Relaxed structures from a DFT study of diethyl sulfide adsorbed on amorphous Si3N4 with 4.3 NH2 and 4.3 NH per nm²

They can include metastable forms and reference structures, such as a clean host or a free molecule. Learned potentials proposed many of the starting structures, and made any amorphous part.

A slab (C4H38N46SSi31), relaxed in r2SCAN+rVV10 with the first 39 atoms held:
120
Lattice="10.7284 0 0 0.5929 10.8538 0 0 0 30" pbc="T T F"
H 2.188 4.547 6
H 5.754 2.33 6.18
H 10.494 4.26 6.169
H 3.997 7.335 6.398
H 6.981 8.052 6.418
H 3.483 2.948 6.589
H 6.258 10.457 6.727
H 5.228 4.858 6.786
Si 1.007 4.578 6.898
H 1.956 8.568 7.009
H 10.335 1.802 7.178
N 3.734 6.919 7.282
Si 5.192 1.868 7.478
N 3.711 2.662 7.536
N 8.811 6.255 7.483
H 2.967 10.382 7.474
N 5.474 0.144 7.553
H 8.732 0.884 7.606
H 11.187 8.916 7.608
N 0.959 6.191 7.706
Si 7.428 7.49 7.714
N 8.138 0.096 7.828
Si 4.791 5.75 7.882
Si 2.231 7.385 7.867
N 10.335 8.554 8.019
N 1.193 3.546 8.276
Si 10.277 6.88 8.401
N 3.258 10.443 8.433
Si 10.619 2.415 8.501
N 6.178 6.616 8.522
Si 6.696 0.455 8.708
N 6.376 2.136 8.84
Si 2.89 3.427 8.774
Si 9.291 9.658 8.783
Si 8.696 4.95 8.914
N 7.897 8.588 8.904
N 9.094 3.269 8.985
N 3.942 4.813 9.137
N 2.371 7.853 9.543
Si 2.264 0.796 9.617
N 0.542 1.14 9.562
Si 3.485 9.26 9.629
Si 7.495 3.03 9.839
N 9.8 5.964 9.786
N 7.274 4.742 9.893
N 3.078 2.265 10.002
N 4.979 8.626 9.997
Si 6.637 8.918 10.038
Si 6.423 6.2 10.216
N 7.102 10.531 10.342
N 9.646 10.525 10.311
Si 3.916 5.095 10.821
N 3.426 10.558 10.809
Si 10.524 0.273 10.897
Si 1.966 7.066 11.1
N 7.027 7.593 11.105
N 5.009 6.282 11.243
N 2.292 5.342 11.268
Si 10.037 5.743 11.445
N 7.783 2.462 11.46
Si 8.427 10.335 11.505
Si 3.653 2.449 11.629
N 4.635 3.796 11.612
Si 4.707 7.943 11.615
N 0.964 9.686 11.609
N 10.526 4.11 11.81
N 0.385 7.05 11.76
N 3.035 7.995 12.136
N 4.739 1.265 12.237
N 10.478 1.36 12.271
Si 9.428 2.778 12.273
Si 4.377 10.704 12.265
Si 1.454 4.26 12.389
Si 10.641 8.574 12.415
N 8.967 8.861 12.358
Si 6.447 1.767 12.547
H 5.039 4.072 12.499
N 8.731 6.026 12.514
Si 7.924 7.512 12.544
N 2.226 2.702 12.593
N 5.253 9.274 12.596
Si 2.145 9.369 12.833
N 7.382 0.38 12.89
Si 1.266 1.4 13.229
H 8.579 5.312 13.22
N 2.94 10.833 13.317
H 5.812 9.127 13.43
H 7.882 10.682 13.729
N 6.213 2.775 13.908
N 9.001 3.239 13.894
N 0.862 8.805 13.873
N 1.539 4.972 13.96
N 7.061 7.667 14.041
H 6.801 3.571 14.099
H 1.013 5.823 14.104
H 5.289 2.871 14.299
H 6.427 6.905 14.286
H 8.467 2.553 14.415
H 9.847 3.427 14.423
H 3.227 6.995 14.518
H 0.975 8.112 14.598
H 1.403 4.331 14.731
N 0.773 1.818 14.837
H 7.673 7.847 14.827
H 10.703 1.283 15.159
S 4.769 5.526 15.446
H 1.519 1.693 15.511
C 3.752 7.025 15.475
H 4.425 7.889 15.454
H 7.653 4.996 15.878
H 2.08 6.263 16.607
C 2.78 7.101 16.638
H 2.212 8.035 16.594
H 6.256 6.885 16.744
H 6.708 3.842 16.821
C 7.063 4.875 16.79
C 5.901 5.854 16.831
H 7.722 5.031 17.646
H 3.294 7.077 17.6
H 5.356 5.765 17.773

A slab (C4H38N46SSi31), relaxed in r2SCAN+rVV10 with the first 39 atoms held:
120
Lattice="10.7284 0 0 0.5929 10.8538 0 0 0 30" pbc="T T F"
H 2.188 4.547 6
H 5.754 2.33 6.18
H 10.494 4.26 6.169
H 3.997 7.335 6.398
H 6.981 8.052 6.418
H 3.483 2.948 6.589
H 6.258 10.457 6.727
H 5.228 4.858 6.786
Si 1.007 4.578 6.898
H 1.956 8.568 7.009
H 10.335 1.802 7.178
N 3.734 6.919 7.282
Si 5.192 1.868 7.478
N 3.711 2.662 7.536
N 8.811 6.255 7.483
H 2.967 10.382 7.474
N 5.474 0.144 7.553
H 8.732 0.884 7.606
H 11.187 8.916 7.608
N 0.959 6.191 7.706
Si 7.428 7.49 7.714
N 8.138 0.096 7.828
Si 4.791 5.75 7.882
Si 2.231 7.385 7.867
N 10.335 8.554 8.019
N 1.193 3.546 8.276
Si 10.277 6.88 8.401
N 3.258 10.443 8.433
Si 10.619 2.415 8.501
N 6.178 6.616 8.522
Si 6.696 0.455 8.708
N 6.376 2.136 8.84
Si 2.89 3.427 8.774
Si 9.291 9.658 8.783
Si 8.696 4.95 8.914
N 7.897 8.588 8.904
N 9.094 3.269 8.985
N 3.942 4.813 9.137
N 2.371 7.853 9.543
Si 2.263 0.795 9.616
N 0.541 1.138 9.561
Si 3.486 9.26 9.629
Si 7.496 3.03 9.837
N 9.801 5.963 9.787
N 7.274 4.741 9.891
N 3.077 2.263 9.999
N 4.98 8.624 9.996
Si 6.638 8.918 10.039
Si 6.425 6.201 10.217
N 7.102 10.531 10.343
N 9.645 10.524 10.312
Si 3.917 5.098 10.821
N 3.428 10.558 10.808
Si 10.524 0.27 10.896
Si 1.964 7.069 11.1
N 7.029 7.594 11.106
N 5.012 6.282 11.247
N 2.293 5.346 11.271
Si 10.035 5.743 11.448
N 7.785 2.459 11.456
Si 8.426 10.337 11.507
Si 3.653 2.448 11.624
N 4.633 3.793 11.6
Si 4.708 7.944 11.614
N 0.965 9.683 11.607
N 10.526 4.11 11.819
N 11.111 7.053 11.76
N 3.036 7.995 12.138
N 4.74 1.268 12.239
N 10.478 1.358 12.268
Si 9.428 2.775 12.273
Si 4.379 10.705 12.264
Si 1.458 4.261 12.388
Si 10.639 8.577 12.418
N 8.964 8.863 12.363
Si 6.45 1.772 12.542
H 5.08 4.042 12.474
N 8.723 6.022 12.51
Si 7.921 7.512 12.55
N 2.225 2.7 12.586
N 5.255 9.276 12.592
Si 2.146 9.37 12.831
N 7.384 0.386 12.894
Si 1.265 1.401 13.224
H 8.59 5.325 13.236
N 2.94 10.836 13.313
H 5.81 9.122 13.428
H 7.869 10.68 13.727
N 6.197 2.816 13.871
N 8.994 3.218 13.897
N 0.864 8.813 13.873
N 1.566 4.979 13.955
H 1.194 5.915 14.046
N 7.068 7.675 14.048
H 6.834 3.542 14.159
H 5.301 2.837 14.327
H 8.492 2.502 14.41
H 9.835 3.424 14.428
H 6.463 6.919 14.361
H 0.971 8.143 14.62
H 1.26 4.394 14.723
H 3.602 7.067 14.653
N 0.779 1.832 14.831
H 7.671 7.916 14.825
H 10.719 1.292 15.169
H 3.745 4.367 15.172
H 1.533 1.719 15.498
H 3.414 9.343 15.65
C 3.714 7.206 15.731
H 5.107 8.861 15.664
C 4.122 8.629 16.075
C 4.121 4.455 16.195
H 2.761 6.958 16.204
H 4.909 3.713 16.347
S 4.975 6.05 16.354
H 2.558 3.26 17.084
H 2.204 4.983 17.064
C 3.002 4.252 17.202
H 4.161 8.773 17.156
H 3.372 4.343 18.223

A slab (C4H38N46SSi31), relaxed in r2SCAN+rVV10 with the first 39 atoms held:
120
Lattice="10.7284 0 0 0.5929 10.8538 0 0 0 30" pbc="T T F"
H 2.188 4.547 6
H 5.754 2.33 6.18
H 10.494 4.26 6.169
H 3.997 7.335 6.398
H 6.981 8.052 6.418
H 3.483 2.948 6.589
H 6.258 10.457 6.727
H 5.228 4.858 6.786
Si 1.007 4.578 6.898
H 1.956 8.568 7.009
H 10.335 1.802 7.178
N 3.734 6.919 7.282
Si 5.192 1.868 7.478
N 3.711 2.662 7.536
N 8.811 6.255 7.483
H 2.967 10.382 7.474
N 5.474 0.144 7.553
H 8.732 0.884 7.606
H 11.187 8.916 7.608
N 0.959 6.191 7.706
Si 7.428 7.49 7.714
N 8.138 0.096 7.828
Si 4.791 5.75 7.882
Si 2.231 7.385 7.867
N 10.335 8.554 8.019
N 1.193 3.546 8.276
Si 10.277 6.88 8.401
N 3.258 10.443 8.433
Si 10.619 2.415 8.501
N 6.178 6.616 8.522
Si 6.696 0.455 8.708
N 6.376 2.136 8.84
Si 2.89 3.427 8.774
Si 9.291 9.658 8.783
Si 8.696 4.95 8.914
N 7.897 8.588 8.904
N 9.094 3.269 8.985
N 3.942 4.813 9.137
N 2.371 7.853 9.543
Si 2.26 0.796 9.615
N 0.539 1.139 9.564
Si 3.484 9.261 9.63
Si 7.496 3.029 9.839
N 9.806 5.956 9.787
N 7.273 4.74 9.891
N 3.079 2.262 9.996
N 4.978 8.626 10.004
Si 6.638 8.915 10.04
Si 6.425 6.199 10.216
N 7.1 10.531 10.343
N 9.645 10.521 10.316
Si 3.915 5.101 10.821
N 3.424 10.561 10.806
Si 10.524 0.267 10.901
Si 1.958 7.072 11.098
N 7.041 7.585 11.094
N 2.29 5.349 11.265
N 5.013 6.283 11.252
N 7.785 2.462 11.461
Si 10.041 5.743 11.451
Si 8.421 10.341 11.509
Si 3.65 2.446 11.621
N 4.629 3.794 11.6
Si 4.692 7.943 11.618
N 0.967 9.685 11.618
N 10.533 4.115 11.844
N 11.105 7.061 11.754
N 3.027 7.992 12.136
N 4.736 1.266 12.239
N 10.475 1.356 12.274
Si 9.431 2.776 12.282
Si 4.374 10.701 12.258
Si 1.473 4.266 12.399
Si 10.632 8.581 12.421
N 8.954 8.867 12.372
Si 6.443 1.772 12.545
H 5.069 4.046 12.475
N 8.725 6.022 12.508
Si 7.921 7.509 12.537
N 2.221 2.691 12.578
N 5.27 9.277 12.581
N 7.383 0.392 12.899
Si 2.142 9.357 12.854
Si 1.267 1.396 13.222
H 8.6 5.33 13.24
N 2.942 10.828 13.32
H 5.679 9.096 13.492
H 7.83 10.667 13.714
N 6.193 2.81 13.884
N 8.99 3.211 13.909
N 1.657 4.99 13.949
N 0.843 8.815 13.881
N 7.051 7.631 14.041
H 1.463 5.976 14.051
H 6.844 3.531 14.151
H 5.279 2.886 14.299
H 6.464 6.839 14.276
H 8.509 2.476 14.417
H 9.834 3.423 14.433
H 0.949 8.144 14.628
N 0.787 1.839 14.831
H 1.356 4.465 14.758
H 4.737 5.64 14.801
H 7.66 7.817 14.829
H 10.743 1.286 15.185
H 4.857 10.568 15.272
H 1.551 1.766 15.493
S 3.395 7.961 15.813
C 4.688 5.567 15.891
H 3.763 5.036 16.118
H 5.531 4.968 16.245
C 4.879 10.293 16.327
H 5.666 7.435 16.383
H 2.731 10.106 16.419
C 4.705 6.943 16.542
H 5.78 9.707 16.518
C 3.617 9.53 16.697
H 4.36 0.358 16.917
H 4.536 6.863 17.619
H 3.563 9.333 17.771

A slab (C4H38N46SSi31), relaxed in r2SCAN+rVV10 with the first 39 atoms held:
120
Lattice="10.7284 0 0 0.5929 10.8538 0 0 0 30" pbc="T T F"
H 2.188 4.547 6
H 5.754 2.33 6.18
H 10.494 4.26 6.169
H 3.997 7.335 6.398
H 6.981 8.052 6.418
H 3.483 2.948 6.589
H 6.258 10.457 6.727
H 5.228 4.858 6.786
Si 1.007 4.578 6.898
H 1.956 8.568 7.009
H 10.335 1.802 7.178
N 3.734 6.919 7.282
Si 5.192 1.868 7.478
N 3.711 2.662 7.536
N 8.811 6.255 7.483
H 2.967 10.382 7.474
N 5.474 0.144 7.553
H 8.732 0.884 7.606
H 11.187 8.916 7.608
N 0.959 6.191 7.706
Si 7.428 7.49 7.714
N 8.138 0.096 7.828
Si 4.791 5.75 7.882
Si 2.231 7.385 7.867
N 10.335 8.554 8.019
N 1.193 3.546 8.276
Si 10.277 6.88 8.401
N 3.258 10.443 8.433
Si 10.619 2.415 8.501
N 6.178 6.616 8.522
Si 6.696 0.455 8.708
N 6.376 2.136 8.84
Si 2.89 3.427 8.774
Si 9.291 9.658 8.783
Si 8.696 4.95 8.914
N 7.897 8.588 8.904
N 9.094 3.269 8.985
N 3.942 4.813 9.137
N 2.371 7.853 9.543
Si 2.262 0.794 9.616
N 0.54 1.138 9.561
Si 3.486 9.26 9.628
Si 7.496 3.03 9.836
N 9.8 5.963 9.787
N 7.274 4.741 9.891
N 3.076 2.262 9.999
N 4.98 8.625 9.996
Si 6.639 8.917 10.04
Si 6.424 6.2 10.217
N 7.102 10.531 10.344
N 9.645 10.523 10.313
Si 3.917 5.098 10.822
N 3.427 10.557 10.808
Si 10.524 0.269 10.896
Si 1.963 7.069 11.1
N 7.031 7.593 11.105
N 5.011 6.283 11.247
N 2.291 5.347 11.267
Si 10.033 5.744 11.449
N 7.788 2.458 11.455
Si 8.425 10.337 11.508
Si 3.653 2.449 11.623
N 4.631 3.794 11.598
Si 4.706 7.943 11.614
N 0.964 9.682 11.608
N 10.525 4.111 11.82
N 11.109 7.053 11.762
N 3.035 7.994 12.139
N 4.741 1.269 12.24
N 10.48 1.356 12.269
Si 9.432 2.774 12.272
Si 4.379 10.706 12.262
Si 1.459 4.263 12.388
Si 10.638 8.577 12.42
N 8.962 8.864 12.367
Si 6.451 1.774 12.536
H 5.086 4.026 12.474
N 8.72 6.021 12.51
N 2.224 2.7 12.586
Si 7.92 7.511 12.551
N 5.256 9.276 12.59
Si 2.146 9.369 12.832
N 7.384 0.388 12.895
Si 1.268 1.401 13.225
H 8.589 5.329 13.24
N 2.942 10.836 13.313
H 5.802 9.118 13.431
H 7.856 10.675 13.722
N 6.195 2.857 13.83
N 9.004 3.205 13.903
N 0.864 8.814 13.874
N 1.571 4.983 13.951
H 1.191 5.914 14.054
N 7.068 7.673 14.051
H 6.891 3.499 14.174
H 8.545 2.459 14.415
H 5.372 2.774 14.403
H 9.847 3.434 14.42
H 6.474 6.914 14.377
H 0.972 8.142 14.62
H 1.306 4.393 14.729
H 3.576 7.057 14.694
N 0.787 1.83 14.835
H 7.666 7.942 14.823
H 10.729 1.288 15.175
H 3.923 4.281 15.215
H 1.544 1.716 15.5
H 5.056 8.891 15.649
H 3.359 9.357 15.645
C 3.681 7.225 15.769
C 4.079 8.658 16.077
H 2.728 6.975 16.245
C 4.076 4.499 16.275
S 4.935 6.089 16.438
H 5.895 3.358 16.603
H 3.087 4.606 16.729
H 4.407 2.44 16.839
C 4.874 3.417 16.984
H 4.129 8.827 17.154
H 4.929 3.612 18.055

A slab (C4H38N46SSi31), relaxed in r2SCAN+rVV10 with the first 39 atoms held:
120
Lattice="10.7284 0 0 0.5929 10.8538 0 0 0 30" pbc="T T F"
H 2.188 4.547 6
H 5.754 2.33 6.18
H 10.494 4.26 6.169
H 3.997 7.335 6.398
H 6.981 8.052 6.418
H 3.483 2.948 6.589
H 6.258 10.457 6.727
H 5.228 4.858 6.786
Si 1.007 4.578 6.898
H 1.956 8.568 7.009
H 10.335 1.802 7.178
N 3.734 6.919 7.282
Si 5.192 1.868 7.478
N 3.711 2.662 7.536
N 8.811 6.255 7.483
H 2.967 10.382 7.474
N 5.474 0.144 7.553
H 8.732 0.884 7.606
H 11.187 8.916 7.608
N 0.959 6.191 7.706
Si 7.428 7.49 7.714
N 8.138 0.096 7.828
Si 4.791 5.75 7.882
Si 2.231 7.385 7.867
N 10.335 8.554 8.019
N 1.193 3.546 8.276
Si 10.277 6.88 8.401
N 3.258 10.443 8.433
Si 10.619 2.415 8.501
N 6.178 6.616 8.522
Si 6.696 0.455 8.708
N 6.376 2.136 8.84
Si 2.89 3.427 8.774
Si 9.291 9.658 8.783
Si 8.696 4.95 8.914
N 7.897 8.588 8.904
N 9.094 3.269 8.985
N 3.942 4.813 9.137
N 2.371 7.853 9.543
Si 2.264 0.796 9.619
N 0.542 1.139 9.56
Si 3.486 9.26 9.628
Si 7.496 3.029 9.841
N 9.797 5.968 9.784
N 7.274 4.741 9.892
N 3.071 2.269 10.011
N 4.979 8.624 9.994
Si 6.637 8.918 10.037
Si 6.423 6.199 10.216
N 7.102 10.531 10.342
N 9.647 10.526 10.31
Si 3.917 5.092 10.821
N 3.43 10.557 10.807
Si 10.524 0.276 10.897
Si 1.968 7.06 11.099
N 7.025 7.594 11.105
N 5.01 6.28 11.244
N 2.295 5.337 11.274
Si 10.034 5.745 11.441
N 7.784 2.46 11.461
Si 8.428 10.336 11.503
Si 3.648 2.452 11.64
N 4.637 3.794 11.614
Si 4.711 7.942 11.611
N 0.966 9.686 11.604
N 10.523 4.113 11.799
N 0.385 7.05 11.757
N 3.037 7.99 12.14
N 4.739 1.268 12.242
N 10.481 1.363 12.268
Si 9.43 2.782 12.281
Si 4.38 10.704 12.264
Si 1.434 4.257 12.399
Si 10.642 8.575 12.41
N 8.968 8.861 12.355
Si 6.452 1.765 12.549
H 5.059 4.074 12.491
N 8.724 6.023 12.505
Si 7.926 7.512 12.54
N 2.228 2.711 12.623
N 5.256 9.273 12.593
Si 2.147 9.372 12.828
N 7.385 0.378 12.89
Si 1.262 1.397 13.246
H 8.597 5.322 13.229
N 2.946 10.831 13.312
H 5.811 9.123 13.429
H 7.886 10.68 13.73
N 6.224 2.764 13.922
N 9.017 3.263 13.896
N 0.863 8.809 13.868
N 1.349 4.937 13.985
H 1.133 5.925 14.012
N 7.066 7.666 14.04
H 6.832 3.546 14.115
H 5.289 2.882 14.275
H 6.467 6.882 14.296
H 8.55 2.554 14.449
H 9.873 3.517 14.388
H 3.481 7.3 14.525
H 2.149 4.746 14.577
H 0.963 8.131 14.61
N 0.728 1.751 14.843
H 7.678 7.864 14.822
H 10.714 1.141 15.16
S 4.623 5.423 15.244
H 1.464 1.753 15.537
C 3.892 7.063 15.511
H 4.691 7.786 15.697
H 7.444 5.743 16.335
H 2.016 6.415 16.381
C 2.822 7.123 16.585
H 2.399 8.13 16.628
H 5.712 4.018 16.758
C 5.447 5.075 16.826
C 6.68 5.922 17.094
H 6.44 6.987 17.096
H 4.713 5.169 17.629
H 3.224 6.898 17.574
H 7.105 5.675 18.07

A slab (C4H38N46SSi31), relaxed in r2SCAN+rVV10 with the first 39 atoms held:
120
Lattice="10.7284 0 0 0.5929 10.8538 0 0 0 30" pbc="T T F"
H 2.188 4.547 6
H 5.754 2.33 6.18
H 10.494 4.26 6.169
H 3.997 7.335 6.398
H 6.981 8.052 6.418
H 3.483 2.948 6.589
H 6.258 10.457 6.727
H 5.228 4.858 6.786
Si 1.007 4.578 6.898
H 1.956 8.568 7.009
H 10.335 1.802 7.178
N 3.734 6.919 7.282
Si 5.192 1.868 7.478
N 3.711 2.662 7.536
N 8.811 6.255 7.483
H 2.967 10.382 7.474
N 5.474 0.144 7.553
H 8.732 0.884 7.606
H 11.187 8.916 7.608
N 0.959 6.191 7.706
Si 7.428 7.49 7.714
N 8.138 0.096 7.828
Si 4.791 5.75 7.882
Si 2.231 7.385 7.867
N 10.335 8.554 8.019
N 1.193 3.546 8.276
Si 10.277 6.88 8.401
N 3.258 10.443 8.433
Si 10.619 2.415 8.501
N 6.178 6.616 8.522
Si 6.696 0.455 8.708
N 6.376 2.136 8.84
Si 2.89 3.427 8.774
Si 9.291 9.658 8.783
Si 8.696 4.95 8.914
N 7.897 8.588 8.904
N 9.094 3.269 8.985
N 3.942 4.813 9.137
N 2.371 7.853 9.543
Si 2.264 0.795 9.618
N 0.541 1.136 9.558
Si 3.488 9.259 9.627
Si 7.497 3.029 9.839
N 9.796 5.97 9.784
N 7.275 4.74 9.892
N 3.066 2.268 10.011
N 4.981 8.619 9.991
Si 6.638 8.918 10.038
Si 6.424 6.198 10.216
N 7.101 10.531 10.345
N 9.645 10.528 10.312
Si 3.918 5.092 10.824
N 3.437 10.558 10.804
Si 10.527 0.27 10.894
Si 1.968 7.063 11.101
N 7.03 7.592 11.104
N 5.013 6.278 11.249
N 2.295 5.338 11.279
Si 10.036 5.744 11.44
N 7.789 2.458 11.458
Si 8.426 10.344 11.506
Si 3.647 2.452 11.639
N 4.632 3.79 11.603
Si 4.709 7.941 11.61
N 0.97 9.679 11.596
N 10.523 4.111 11.789
N 0.385 7.051 11.761
N 3.039 7.992 12.135
N 4.743 1.273 12.251
N 10.485 1.356 12.266
Si 9.439 2.777 12.275
Si 4.386 10.706 12.26
Si 1.434 4.255 12.398
Si 10.642 8.579 12.412
N 8.966 8.867 12.359
Si 6.455 1.779 12.543
H 5.112 4.009 12.471
N 8.727 6.021 12.506
Si 7.932 7.512 12.537
N 2.226 2.709 12.625
N 5.259 9.273 12.587
Si 2.15 9.369 12.824
N 7.382 0.387 12.899
Si 1.265 1.39 13.247
H 8.602 5.332 13.24
N 2.951 10.829 13.304
H 5.861 9.134 13.391
H 7.868 10.678 13.73
N 6.213 2.895 13.82
N 9.048 3.236 13.906
N 0.86 8.827 13.865
N 1.323 4.92 13.986
N 7.075 7.668 14.041
H 1.111 5.906 14.056
H 6.988 3.433 14.181
H 6.485 6.89 14.311
H 9.898 3.568 14.361
H 8.698 2.471 14.471
H 5.475 2.729 14.486
H 2.038 4.663 14.648
H 4.585 5.392 14.581
H 0.936 8.196 14.65
H 7.673 7.895 14.827
N 0.745 1.725 14.852
H 2.921 7.175 14.853
H 4.523 7.894 14.915
H 10.721 1.127 15.17
C 3.839 7.225 15.44
H 1.483 1.698 15.544
H 5.136 9.914 15.495
C 4.445 5.838 15.571
H 2.623 9.791 15.836
H 3.874 0.571 16.088
H 3.795 5.174 16.148
H 5.407 5.87 16.087
C 4.642 10.377 16.351
C 3.326 9.685 16.666
S 3.493 7.923 17.08
H 5.321 10.335 17.204
H 2.858 10.128 17.547
